Relaxed structures from a DFT study of these cases:
- the etch step (*Si)2SiBr2 + Br2(g) → (*Si)SiBr3 + *SiBr (Br2 breaking the Si-Si back bond; once the site has reacted with 1 HBr) on Si(111), with one H on each top Si atom
- the etch step Br2(g) → Br (on a further H) + Br (on a further Si), with the surface's Si-Si and Si-H parted, which frees HBr (the first reaction of Br2 near the Si-Si back bond of (*Si)2SiBr2; once the site has reacted with 1 HBr) on Si(111), with one H on each top Si atom

They can include metastable forms and reference structures, such as a clean host or a free molecule. Learned potentials proposed many of the starting structures, and made any amorphous part.

A slab (BrH17Si54), relaxed in r2SCAN+rVV10 with the first 27 atoms held:
72
Lattice="11.531 0 0 -5.7655 9.9861 0 0 0 22.5" pbc="T T F"
H 1.922 1.11 6
H 5.765 1.11 6
H 9.609 1.11 6
H 0 4.438 6
H 3.844 4.438 6
H 7.687 4.438 6
H -1.922 7.767 6
H 1.922 7.767 6
H 5.766 7.767 6
Si 1.922 1.11 7.496
Si 5.765 1.11 7.496
Si 9.609 1.11 7.496
Si 0 4.438 7.496
Si 3.844 4.438 7.496
Si 7.687 4.438 7.496
Si -1.922 7.767 7.496
Si 1.922 7.767 7.496
Si 5.766 7.767 7.496
Si 0 0 8.28
Si 3.844 0 8.28
Si 7.687 0 8.28
Si -1.922 3.329 8.28
Si 1.922 3.329 8.28
Si 5.766 3.329 8.28
Si -3.844 6.657 8.28
Si 0 6.657 8.28
Si 3.844 6.657 8.28
Si 0 0 10.63
Si 7.688 0 10.63
Si -1.922 3.329 10.63
Si 1.92 3.328 10.629
Si 5.767 3.328 10.629
Si -3.841 6.659 10.628
Si -0.002 6.659 10.629
Si 3.844 6.659 10.629
Si -1.922 9.983 10.628
Si 0 2.219 11.419
Si 3.844 2.218 11.411
Si 7.688 2.218 11.419
Si -1.921 5.547 11.418
Si 1.922 5.548 11.41
Si 5.767 5.548 11.41
Si -3.844 8.876 11.418
Si 0.001 8.877 11.418
Si 3.845 8.877 11.419
Si 0.001 2.219 13.771
Si 3.844 2.206 13.763
Si 7.688 2.218 13.771
Si -1.921 5.547 13.77
Si 1.912 5.554 13.763
Si 5.778 5.553 13.763
Si -3.843 8.876 13.77
Si 0.001 8.876 13.77
Si 3.845 8.876 13.771
Si 1.92 1.108 14.537
Si 5.769 1.108 14.537
Si 9.611 1.109 14.534
Si -0.001 4.436 14.537
Si 3.845 4.438 14.48
Si 7.691 4.435 14.537
Si -1.921 7.766 14.532
Si 1.924 7.769 14.537
Si 5.766 7.768 14.537
H 1.925 1.104 16.031
H 5.765 1.105 16.032
H 9.611 1.109 16.029
H -0.001 4.442 16.031
H 7.692 4.441 16.031
H -1.92 7.766 16.027
H 1.918 7.767 16.031
H 5.772 7.765 16.032
Br 3.846 4.437 16.738

A slab (Br2H18Si54), relaxed in r2SCAN+rVV10 with the first 27 atoms held:
74
Lattice="11.531 0 0 -5.7655 9.9861 0 0 0 22.5" pbc="T T F"
H 1.922 1.11 6
H 5.765 1.11 6
H 9.609 1.11 6
H 0 4.438 6
H 3.844 4.438 6
H 7.687 4.438 6
H -1.922 7.767 6
H 1.922 7.767 6
H 5.766 7.767 6
Si 1.922 1.11 7.496
Si 5.765 1.11 7.496
Si 9.609 1.11 7.496
Si 0 4.438 7.496
Si 3.844 4.438 7.496
Si 7.687 4.438 7.496
Si -1.922 7.767 7.496
Si 1.922 7.767 7.496
Si 5.766 7.767 7.496
Si 0 0 8.28
Si 3.844 0 8.28
Si 7.687 0 8.28
Si -1.922 3.329 8.28
Si 1.922 3.329 8.28
Si 5.766 3.329 8.28
Si -3.844 6.657 8.28
Si 0 6.657 8.28
Si 3.844 6.657 8.28
Si 3.858 0.042 10.647
Si 11.515 0.001 10.625
Si 5.757 3.334 10.639
Si 9.602 3.314 10.624
Si 0.043 6.647 10.647
Si 3.842 6.646 10.639
Si -3.804 6.681 10.57
Si 1.914 9.981 10.629
Si 1.914 3.323 10.657
Si -1.912 5.549 11.338
Si 5.823 5.581 11.321
Si -3.836 8.885 11.339
Si -0.012 2.211 11.44
Si 7.673 2.212 11.417
Si -0.005 8.872 11.426
Si 3.831 8.866 11.417
Si 3.833 2.262 11.524
Si 1.953 5.515 11.523
Si -1.991 5.547 13.649
Si 5.845 5.59 13.639
Si -3.879 8.814 13.65
Si -0.045 2.192 13.798
Si 7.646 2.194 13.769
H 4.551 4.84 13.814
Si 3.802 8.85 13.769
Si -0.031 8.857 13.779
Si 3.769 2.155 13.933
Si 1.833 5.512 13.933
Si 1.835 0.966 14.526
Si 9.561 1.079 14.539
Si -0.165 4.433 14.525
Si 7.676 4.421 14.483
Si -1.973 7.736 14.479
Si 5.746 7.759 14.483
Si 5.747 1.077 14.593
Si 1.886 7.762 14.592
Si 3.26 4.098 15.227
H 1.787 0.709 15.989
H 9.558 1.078 16.034
H -0.414 4.521 15.987
H 7.763 4.493 15.968
H -2.024 7.705 15.972
H 5.85 7.799 15.968
H 5.823 1.042 16.084
H 1.893 7.846 16.084
Br 4.797 4.98 16.636
Br 1.958 3.347 16.953

A slab (Br2H18Si54), relaxed in r2SCAN+rVV10 with the first 27 atoms held:
74
Lattice="11.531 0 0 -5.7655 9.9861 0 0 0 27.5" pbc="T T F"
H 1.922 1.11 6
H 5.765 1.11 6
H 9.609 1.11 6
H 0 4.438 6
H 3.844 4.438 6
H 7.687 4.438 6
H -1.922 7.767 6
H 1.922 7.767 6
H 5.766 7.767 6
Si 1.922 1.11 7.496
Si 5.765 1.11 7.496
Si 9.609 1.11 7.496
Si 0 4.438 7.496
Si 3.844 4.438 7.496
Si 7.687 4.438 7.496
Si -1.922 7.767 7.496
Si 1.922 7.767 7.496
Si 5.766 7.767 7.496
Si 0 0 8.28
Si 3.844 0 8.28
Si 7.687 0 8.28
Si -1.922 3.329 8.28
Si 1.922 3.329 8.28
Si 5.766 3.329 8.28
Si -3.844 6.657 8.28
Si 0 6.657 8.28
Si 3.844 6.657 8.28
Si 3.858 0.042 10.647
Si 11.515 0.001 10.625
Si 5.757 3.334 10.639
Si 9.602 3.314 10.624
Si 0.043 6.648 10.647
Si 3.842 6.647 10.639
Si -3.804 6.681 10.57
Si 1.913 9.981 10.629
Si 1.914 3.324 10.657
Si -1.912 5.549 11.338
Si 5.823 5.581 11.321
Si -3.836 8.885 11.339
Si -0.013 2.211 11.44
Si 7.673 2.212 11.417
Si -0.005 8.873 11.426
Si 3.831 8.866 11.417
Si 3.833 2.262 11.524
Si 1.953 5.515 11.523
Si -1.991 5.548 13.649
Si 5.845 5.59 13.638
Si -3.88 8.814 13.651
Si -0.045 2.193 13.798
Si 7.646 2.194 13.769
H 4.551 4.84 13.813
Si 3.802 8.85 13.769
Si -0.032 8.857 13.779
Si 3.768 2.156 13.933
Si 1.833 5.512 13.933
Si 1.834 0.966 14.525
Si 9.561 1.079 14.539
Si -0.165 4.433 14.524
Si 7.676 4.422 14.482
Si -1.973 7.736 14.479
Si 5.745 7.759 14.483
Si 5.746 1.077 14.593
Si 1.885 7.763 14.592
Si 3.26 4.099 15.228
H 1.787 0.709 15.988
H 9.558 1.077 16.034
H -0.414 4.521 15.987
H 7.763 4.494 15.968
H -2.024 7.705 15.972
H 5.851 7.798 15.969
H 5.822 1.041 16.084
H 1.893 7.846 16.084
Br 4.799 4.982 16.633
Br 1.957 3.35 16.954

A slab (Br4H18Si54), relaxed in r2SCAN+rVV10 with the first 27 atoms held:
76
Lattice="11.531 0 0 -5.7655 9.9861 0 0 0 27.5" pbc="T T F"
H 1.922 1.11 6
H 5.765 1.11 6
H 9.609 1.11 6
H 0 4.438 6
H 3.844 4.438 6
H 7.687 4.438 6
H -1.922 7.767 6
H 1.922 7.767 6
H 5.766 7.767 6
Si 1.922 1.11 7.496
Si 5.765 1.11 7.496
Si 9.609 1.11 7.496
Si 0 4.438 7.496
Si 3.844 4.438 7.496
Si 7.687 4.438 7.496
Si -1.922 7.767 7.496
Si 1.922 7.767 7.496
Si 5.766 7.767 7.496
Si 0 0 8.28
Si 3.844 0 8.28
Si 7.687 0 8.28
Si -1.922 3.329 8.28
Si 1.922 3.329 8.28
Si 5.766 3.329 8.28
Si -3.844 6.657 8.28
Si 0 6.657 8.28
Si 3.844 6.657 8.28
Si 3.863 0.044 10.649
Si 11.512 0.004 10.618
Si 5.757 3.334 10.639
Si 9.6 3.313 10.625
Si 3.84 6.644 10.639
Si -3.804 6.678 10.57
Si 1.912 9.981 10.63
Si 1.915 3.326 10.658
Si 0.043 6.648 10.651
Si -1.912 5.548 11.341
Si 5.822 5.58 11.323
Si -3.837 8.887 11.32
Si -0.012 2.21 11.434
Si 7.672 2.212 11.421
Si -0.003 8.871 11.44
Si 3.832 8.866 11.407
Si 3.834 2.263 11.528
Si 1.951 5.515 11.533
Si 5.84 5.588 13.641
Si -3.903 8.829 13.628
Si -1.994 5.532 13.656
Si -0.047 2.19 13.788
Si 7.644 2.191 13.775
H 4.544 4.844 13.812
Si -0.02 8.857 13.802
Si 3.801 8.851 13.752
Si 3.77 2.159 13.938
Si 1.83 5.51 13.947
Si -1.992 7.741 14.42
Si 1.833 0.972 14.524
Si 9.563 1.075 14.536
Si -0.166 4.421 14.532
Si 7.667 4.418 14.491
Si 5.739 7.76 14.478
Si 5.744 1.08 14.607
Si 1.904 7.762 14.604
Si 3.253 4.096 15.242
H -2.174 7.751 15.933
H 1.78 0.697 15.983
H 9.566 1.067 16.03
H -0.428 4.463 15.991
H 7.757 4.495 15.976
H 5.853 7.813 15.962
H 5.821 1.05 16.098
H 1.99 7.867 16.088
Br 4.786 4.998 16.638
Br 1.958 3.335 16.958
Br -0.685 7.282 17.401
Br 0.917 6.797 19.036

A slab (Br4H18Si54), relaxed in r2SCAN+rVV10 with the first 27 atoms held:
76
Lattice="11.531 0 0 -5.7655 9.9861 0 0 0 27.5" pbc="T T F"
H 1.922 1.11 6
H 5.765 1.11 6
H 9.609 1.11 6
H 0 4.438 6
H 3.844 4.438 6
H 7.687 4.438 6
H -1.922 7.767 6
H 1.922 7.767 6
H 5.766 7.767 6
Si 1.922 1.11 7.496
Si 5.765 1.11 7.496
Si 9.609 1.11 7.496
Si 0 4.438 7.496
Si 3.844 4.438 7.496
Si 7.687 4.438 7.496
Si -1.922 7.767 7.496
Si 1.922 7.767 7.496
Si 5.766 7.767 7.496
Si 0 0 8.28
Si 3.844 0 8.28
Si 7.687 0 8.28
Si -1.922 3.329 8.28
Si 1.922 3.329 8.28
Si 5.766 3.329 8.28
Si -3.844 6.657 8.28
Si 0 6.657 8.28
Si 3.844 6.657 8.28
Si 11.513 0.001 10.625
Si 5.754 3.333 10.639
Si 9.605 3.311 10.617
Si 3.842 6.647 10.639
Si -3.807 6.683 10.57
Si 0.048 6.652 10.649
Si 1.913 9.98 10.63
Si 3.859 0.042 10.652
Si 1.917 3.324 10.658
Si -1.909 5.548 11.317
Si 5.822 5.58 11.322
Si -3.837 8.886 11.343
Si -0.011 2.212 11.435
Si 7.675 2.215 11.405
Si -0.005 8.875 11.442
Si 3.83 8.866 11.421
Si 3.832 2.26 11.534
Si 1.955 5.515 11.527
Si -1.987 5.521 13.624
Si 5.842 5.586 13.64
Si 7.649 2.195 13.749
Si -3.896 8.817 13.66
Si -0.046 2.191 13.79
H 4.554 4.829 13.812
Si -0.024 8.867 13.806
Si 3.797 8.851 13.773
Si 3.768 2.152 13.948
Si 1.84 5.511 13.938
Si -1.978 7.717 14.423
Si 1.826 0.97 14.535
Si 9.559 1.084 14.535
Si -0.159 4.43 14.522
Si 7.677 4.418 14.475
Si 5.735 7.751 14.492
Si 5.76 1.096 14.604
Si 1.888 7.759 14.608
Si 3.257 4.093 15.241
H -2.065 7.546 15.936
H 1.735 0.728 15.996
H 9.551 1.091 16.029
H -0.432 4.524 15.98
H 7.781 4.492 15.959
H 5.843 7.79 15.977
H 5.902 1.123 16.086
H 1.904 7.838 16.099
Br 4.814 4.951 16.638
Br 1.945 3.36 16.959
Br -1.686 9.09 17.382
Br 4.518 0.733 19.006

A slab (Br4H18Si54), relaxed in r2SCAN+rVV10 with the first 27 atoms held:
76
Lattice="11.531 0 0 -5.7655 9.9861 0 0 0 27.5" pbc="T T F"
H 1.922 1.11 6
H 5.765 1.11 6
H 9.609 1.11 6
H 0 4.438 6
H 3.844 4.438 6
H 7.687 4.438 6
H -1.922 7.767 6
H 1.922 7.767 6
H 5.766 7.767 6
Si 1.922 1.11 7.496
Si 5.765 1.11 7.496
Si 9.609 1.11 7.496
Si 0 4.438 7.496
Si 3.844 4.438 7.496
Si 7.687 4.438 7.496
Si -1.922 7.767 7.496
Si 1.922 7.767 7.496
Si 5.766 7.767 7.496
Si 0 0 8.28
Si 3.844 0 8.28
Si 7.687 0 8.28
Si -1.922 3.329 8.28
Si 1.922 3.329 8.28
Si 5.766 3.329 8.28
Si -3.844 6.657 8.28
Si 0 6.657 8.28
Si 3.844 6.657 8.28
Si 7.686 -0.001 10.624
Si 11.513 -0.001 10.614
Si 3.836 0.062 10.649
Si 9.612 3.318 10.632
Si -3.801 6.635 10.593
Si 0.107 6.606 10.62
Si 3.761 6.592 10.638
Si 5.76 3.329 10.652
Si 1.913 3.462 10.664
Si 5.78 5.574 11.332
Si -0.02 8.85 11.308
Si -3.847 8.859 11.3
Si 0.035 2.231 11.376
Si 7.685 2.213 11.427
Si -1.853 5.551 11.366
Si 3.835 8.828 11.362
Si 3.793 2.313 11.524
Si 1.919 5.573 11.762
Si -3.906 8.728 13.601
Si -0.112 8.893 13.618
Si 0.033 2.155 13.716
Si -1.86 5.527 13.709
Si 5.856 5.493 13.655
Si 3.829 8.81 13.701
Si 7.693 2.189 13.786
Si 3.751 2.106 13.996
H 4.681 4.645 14.022
Si 1.823 0.866 14.503
Si 5.765 1.037 14.526
Si 9.626 1.049 14.498
Si 7.763 4.428 14.492
Si -1.973 7.746 14.461
Si 5.726 7.671 14.476
Si 1.804 8.113 14.662
Si -0.177 4.249 14.767
Si 1.214 6.014 15.469
H -2.036 7.844 15.947
H 1.685 0.614 15.96
H 5.831 0.753 15.983
H 9.668 1.033 15.993
H 7.819 4.541 15.977
H 5.826 7.737 15.966
H 1.841 8.794 16.001
Si 3.694 3.307 16.125
H -0.774 3.911 16.096
Br 3.448 5.648 16.339
Br 5.561 3.218 17.339
Br 0.23 6.49 17.455
Br 2.078 2.766 17.567

A slab (Br4H18Si54), relaxed in r2SCAN+rVV10 with the first 27 atoms held:
76
Lattice="11.531 0 0 -5.7655 9.9861 0 0 0 27.5" pbc="T T F"
H 1.922 1.11 6
H 5.765 1.11 6
H 9.609 1.11 6
H 0 4.438 6
H 3.844 4.438 6
H 7.687 4.438 6
H -1.922 7.767 6
H 1.922 7.767 6
H 5.766 7.767 6
Si 1.922 1.11 7.496
Si 5.765 1.11 7.496
Si 9.609 1.11 7.496
Si 0 4.438 7.496
Si 3.844 4.438 7.496
Si 7.687 4.438 7.496
Si -1.922 7.767 7.496
Si 1.922 7.767 7.496
Si 5.766 7.767 7.496
Si 0 0 8.28
Si 3.844 0 8.28
Si 7.687 0 8.28
Si -1.922 3.329 8.28
Si 1.922 3.329 8.28
Si 5.766 3.329 8.28
Si -3.844 6.657 8.28
Si 0 6.657 8.28
Si 3.844 6.657 8.28
Si 3.861 0.046 10.645
Si 11.515 0.002 10.624
Si 5.759 3.334 10.64
Si 9.6 3.312 10.627
Si 0.037 6.641 10.643
Si 3.84 6.649 10.639
Si -3.804 6.681 10.572
Si 1.915 9.982 10.629
Si 1.916 3.321 10.658
Si -1.916 5.545 11.347
Si 5.819 5.582 11.32
Si -3.833 8.889 11.331
Si -0.013 2.212 11.442
Si 7.673 2.211 11.427
Si -0.004 8.866 11.41
Si 3.831 8.868 11.419
Si 3.838 2.265 11.531
Si 1.95 5.514 11.518
Si 5.846 5.609 13.636
Si -3.864 8.833 13.64
Si -2.006 5.545 13.662
Si -0.046 2.194 13.801
Si 7.643 2.192 13.783
H 4.539 4.885 13.835
Si -0.029 8.843 13.754
Si 3.803 8.855 13.771
Si 3.788 2.161 13.948
Si 1.816 5.515 13.924
Si 1.842 0.981 14.53
Si -0.175 4.432 14.53
Si 7.657 4.422 14.496
Si -1.971 7.739 14.476
Si 5.762 7.785 14.473
Si 5.753 1.047 14.587
Si 9.562 1.082 14.551
Si 1.885 7.763 14.588
Si 3.247 4.114 15.221
H 1.787 0.704 15.989
H 9.561 1.077 16.045
H -0.396 4.513 15.998
H 7.724 4.511 15.981
H -2.017 7.725 15.969
H 5.884 7.838 15.956
H 5.823 0.938 16.07
H 1.878 7.849 16.079
Br 4.691 5.199 16.639
Br 1.997 3.337 16.965
Br 6.035 2.932 18.145
Br 7.186 1.122 19.045

A slab (Br4H18Si54), relaxed in r2SCAN+rVV10 with the first 27 atoms held:
76
Lattice="11.531 0 0 -5.7655 9.9861 0 0 0 27.5" pbc="T T F"
H 1.922 1.11 6
H 5.765 1.11 6
H 9.609 1.11 6
H 0 4.438 6
H 3.844 4.438 6
H 7.687 4.438 6
H -1.922 7.767 6
H 1.922 7.767 6
H 5.766 7.767 6
Si 1.922 1.11 7.496
Si 5.765 1.11 7.496
Si 9.609 1.11 7.496
Si 0 4.438 7.496
Si 3.844 4.438 7.496
Si 7.687 4.438 7.496
Si -1.922 7.767 7.496
Si 1.922 7.767 7.496
Si 5.766 7.767 7.496
Si 0 0 8.28
Si 3.844 0 8.28
Si 7.687 0 8.28
Si -1.922 3.329 8.28
Si 1.922 3.329 8.28
Si 5.766 3.329 8.28
Si -3.844 6.657 8.28
Si 0 6.657 8.28
Si 3.844 6.657 8.28
Si 3.854 0.044 10.648
Si 11.516 0.002 10.625
Si 5.755 3.336 10.639
Si 9.604 3.314 10.625
Si 0.042 6.644 10.647
Si 3.843 6.645 10.639
Si -3.805 6.681 10.573
Si 1.917 9.985 10.621
Si 1.914 3.324 10.657
Si -1.914 5.548 11.345
Si 5.823 5.582 11.329
Si -3.838 8.883 11.349
Si -0.011 2.212 11.445
Si 7.673 2.213 11.411
Si -0.002 8.875 11.406
Si 3.83 8.867 11.409
Si 3.833 2.263 11.527
Si 1.954 5.515 11.526
Si 5.843 5.59 13.65
Si -1.993 5.532 13.663
Si -3.894 8.819 13.667
Si -0.045 2.193 13.805
Si 7.647 2.194 13.758
H 4.548 4.839 13.813
Si -0.007 8.871 13.754
Si 3.8 8.854 13.755
Si 3.768 2.16 13.937
Si 1.837 5.51 13.936
Si -1.953 7.746 14.415
Si 1.836 0.972 14.54
Si 9.558 1.079 14.537
Si -0.159 4.432 14.537
Si 7.668 4.411 14.494
Si 5.728 7.759 14.494
Si 5.748 1.082 14.587
Si 1.891 7.763 14.586
Si 3.269 4.104 15.237
H -1.875 7.781 15.938
H 1.79 0.71 16.001
H 9.547 1.071 16.031
H 7.751 4.434 15.978
H -0.412 4.525 15.998
H 5.78 7.821 15.978
H 5.83 1.029 16.078
H 1.89 7.861 16.076
Br 4.804 4.986 16.64
Br 1.961 3.353 16.954
Br -3.132 7.118 17.474
Br 7.064 6.411 19.271

A slab (Br4H18Si54), relaxed in r2SCAN+rVV10 with the first 27 atoms held:
76
Lattice="11.531 0 0 -5.7655 9.9861 0 0 0 27.5" pbc="T T F"
H 1.922 1.11 6
H 5.765 1.11 6
H 9.609 1.11 6
H 0 4.438 6
H 3.844 4.438 6
H 7.687 4.438 6
H -1.922 7.767 6
H 1.922 7.767 6
H 5.766 7.767 6
Si 1.922 1.11 7.496
Si 5.765 1.11 7.496
Si 9.609 1.11 7.496
Si 0 4.438 7.496
Si 3.844 4.438 7.496
Si 7.687 4.438 7.496
Si -1.922 7.767 7.496
Si 1.922 7.767 7.496
Si 5.766 7.767 7.496
Si 0 0 8.28
Si 3.844 0 8.28
Si 7.687 0 8.28
Si -1.922 3.329 8.28
Si 1.922 3.329 8.28
Si 5.766 3.329 8.28
Si -3.844 6.657 8.28
Si 0 6.657 8.28
Si 3.844 6.657 8.28
Si 3.858 0.04 10.649
Si 11.515 0.001 10.624
Si 5.754 3.332 10.64
Si 9.603 3.32 10.619
Si 0.041 6.649 10.647
Si 3.842 6.648 10.639
Si -3.807 6.681 10.573
Si 1.914 9.981 10.628
Si 1.918 3.322 10.658
Si -1.913 5.552 11.342
Si 5.819 5.578 11.326
Si -3.837 8.885 11.343
Si -0.014 2.214 11.428
Si 7.678 2.216 11.404
Si -0.004 8.872 11.428
Si 3.831 8.867 11.419
Si 3.834 2.258 11.535
Si 1.953 5.516 11.521
Si 5.85 5.593 13.645
Si 7.654 2.199 13.747
Si -1.994 5.561 13.655
Si -3.879 8.815 13.656
Si -0.048 2.198 13.78
H 4.553 4.836 13.831
Si -0.028 8.858 13.781
Si 3.802 8.852 13.772
Si 1.83 5.518 13.931
Si 3.775 2.137 13.953
Si 1.818 0.971 14.523
Si 9.563 1.085 14.533
Si -0.167 4.435 14.516
Si 7.68 4.419 14.484
Si -1.971 7.747 14.494
Si 5.745 7.762 14.491
Si 5.774 1.077 14.588
Si 1.887 7.766 14.599
Si 3.291 4.114 15.2
H 1.716 0.722 15.982
H 9.557 1.094 16.027
H -0.406 4.514 15.982
H 7.761 4.48 15.97
H -2.021 7.715 15.986
H 5.851 7.8 15.976
H 5.922 1.042 16.067
H 1.894 7.845 16.091
Br 4.788 4.976 16.652
Br 1.927 3.376 16.959
Br 3.748 1.274 18.029
Br -0.576 9.535 18.683

A slab (Br4H18Si54), relaxed in r2SCAN+rVV10 with the first 27 atoms held:
76
Lattice="11.531 0 0 -5.7655 9.9861 0 0 0 27.5" pbc="T T F"
H 1.922 1.11 6
H 5.765 1.11 6
H 9.609 1.11 6
H 0 4.438 6
H 3.844 4.438 6
H 7.687 4.438 6
H -1.922 7.767 6
H 1.922 7.767 6
H 5.766 7.767 6
Si 1.922 1.11 7.496
Si 5.765 1.11 7.496
Si 9.609 1.11 7.496
Si 0 4.438 7.496
Si 3.844 4.438 7.496
Si 7.687 4.438 7.496
Si -1.922 7.767 7.496
Si 1.922 7.767 7.496
Si 5.766 7.767 7.496
Si 0 0 8.28
Si 3.844 0 8.28
Si 7.687 0 8.28
Si -1.922 3.329 8.28
Si 1.922 3.329 8.28
Si 5.766 3.329 8.28
Si -3.844 6.657 8.28
Si 0 6.657 8.28
Si 3.844 6.657 8.28
Si -0.002 0.005 10.603
Si 3.865 0.048 10.638
Si 9.597 3.32 10.623
Si 5.782 3.361 10.634
Si 3.819 6.636 10.65
Si -3.808 6.696 10.582
Si 1.918 9.979 10.617
Si 1.934 3.339 10.672
Si 0.044 6.594 10.666
Si 5.81 5.608 11.336
Si -0.004 8.834 11.342
Si -0.003 2.213 11.393
Si 7.676 2.207 11.413
Si -1.941 5.542 11.386
Si -3.828 8.909 11.35
Si 3.849 8.872 11.37
Si 3.874 2.284 11.508
Si 1.964 5.494 11.654
Si 5.69 5.67 13.649
Si -0.036 8.719 13.647
Si -0.053 2.217 13.726
Si -2.168 5.521 13.708
Si -3.857 8.893 13.669
Si 3.833 8.887 13.697
Si 7.61 2.172 13.76
H 4.27 5.252 13.843
Si 3.88 1.967 13.901
Si 1.676 5.565 14.206
Si 5.811 0.851 14.495
Si 1.833 1.065 14.533
Si 9.565 1.103 14.501
Si -0.327 4.394 14.537
Si 7.453 4.399 14.508
Si -1.997 7.728 14.477
Si 5.773 7.839 14.472
Si 1.911 7.86 14.529
Br 4.362 3.372 15.659
H 5.864 0.738 15.981
H 1.804 0.923 16.014
H 9.595 1.076 15.995
H -0.565 4.176 15.988
H 7.521 4.465 15.997
H -2.025 7.793 15.965
H 5.855 7.872 15.958
H 1.943 8.257 15.959
Si 2.111 5.209 16.608
Br 0.4 6.488 17.402
Br 3.906 6.215 17.488
Br 1.694 3.34 17.77
